Relaxed structures: Fm-3m DyH2(111) on Fm-3m SrO(100)

6 cells of DyH2(111) on 5 of SrO(100), with [10-1] along [011]; the film is strained by −0.4% and −4.1% in the plane and +0.9% along its normal. The learned potential PET-MAD placed the film on the substrate, for up to three pairs of terminations. DFT then relaxed up to 6 Å on each side of the interface, with the rest of the substrate held and the rest of the film rigid, and the same atoms of each slab alone.

The strained slab of Fm-3m DyH2(111) alone (24 Dy and 48 H atoms), relaxed in r2SCAN+rVV10:
72
Lattice="3.6408 0 0 0 18.2039 0 0 0 24" pbc="T T F"
H 1.795 0.193 6.605
H 3.615 3.227 6.605
H 1.795 6.261 6.605
H 3.615 9.295 6.605
H 1.795 12.329 6.605
H 3.615 15.363 6.605
Dy 3.616 1.182 7.586
Dy 1.795 4.216 7.586
Dy 3.616 7.25 7.586
Dy 1.795 10.284 7.586
Dy 3.616 13.318 7.586
Dy 1.795 16.352 7.586
H 1.795 2.162 8.252
H 3.616 5.196 8.252
H 1.795 8.23 8.252
H 3.616 11.264 8.252
H 1.795 14.298 8.252
H 3.616 17.332 8.252
H 3.617 1.161 9.728
H 1.797 4.196 9.728
H 3.617 7.229 9.728
H 1.797 10.263 9.728
H 3.617 13.297 9.728
H 1.797 16.331 9.728
Dy 1.797 2.142 10.508
Dy 3.618 5.176 10.508
Dy 1.797 8.21 10.508
Dy 3.618 11.244 10.508
Dy 1.797 14.278 10.508
Dy 3.618 17.312 10.508
H 1.797 0.09 11.301
H 3.618 3.124 11.301
H 1.797 6.158 11.301
H 3.618 9.192 11.301
H 1.797 12.226 11.301
H 3.618 15.26 11.301
H 1.801 2.134 12.73
H 3.622 5.168 12.73
H 1.801 8.202 12.73
H 3.622 11.236 12.73
H 1.801 14.27 12.73
H 3.622 17.304 12.73
Dy 1.799 0.085 13.511
Dy 3.62 3.119 13.511
Dy 1.799 6.152 13.511
Dy 3.62 9.187 13.511
Dy 1.799 12.22 13.511
Dy 3.62 15.255 13.511
H 3.623 1.072 14.321
H 1.802 4.106 14.321
H 3.623 7.14 14.321
H 1.802 10.174 14.321
H 3.623 13.208 14.321
H 1.802 16.242 14.321
H 1.806 0.07 15.784
H 3.626 3.104 15.784
H 1.806 6.138 15.784
H 3.626 9.172 15.784
H 1.806 12.206 15.784
H 3.626 15.24 15.784
Dy 3.628 1.054 16.511
Dy 1.808 4.088 16.511
Dy 3.628 7.122 16.511
Dy 1.808 10.156 16.511
Dy 3.628 13.19 16.511
Dy 1.808 16.224 16.511
H 1.809 2.046 17.477
H 3.63 5.08 17.477
H 1.809 8.114 17.477
H 3.63 11.148 17.477
H 1.809 14.182 17.477
H 3.63 17.216 17.477
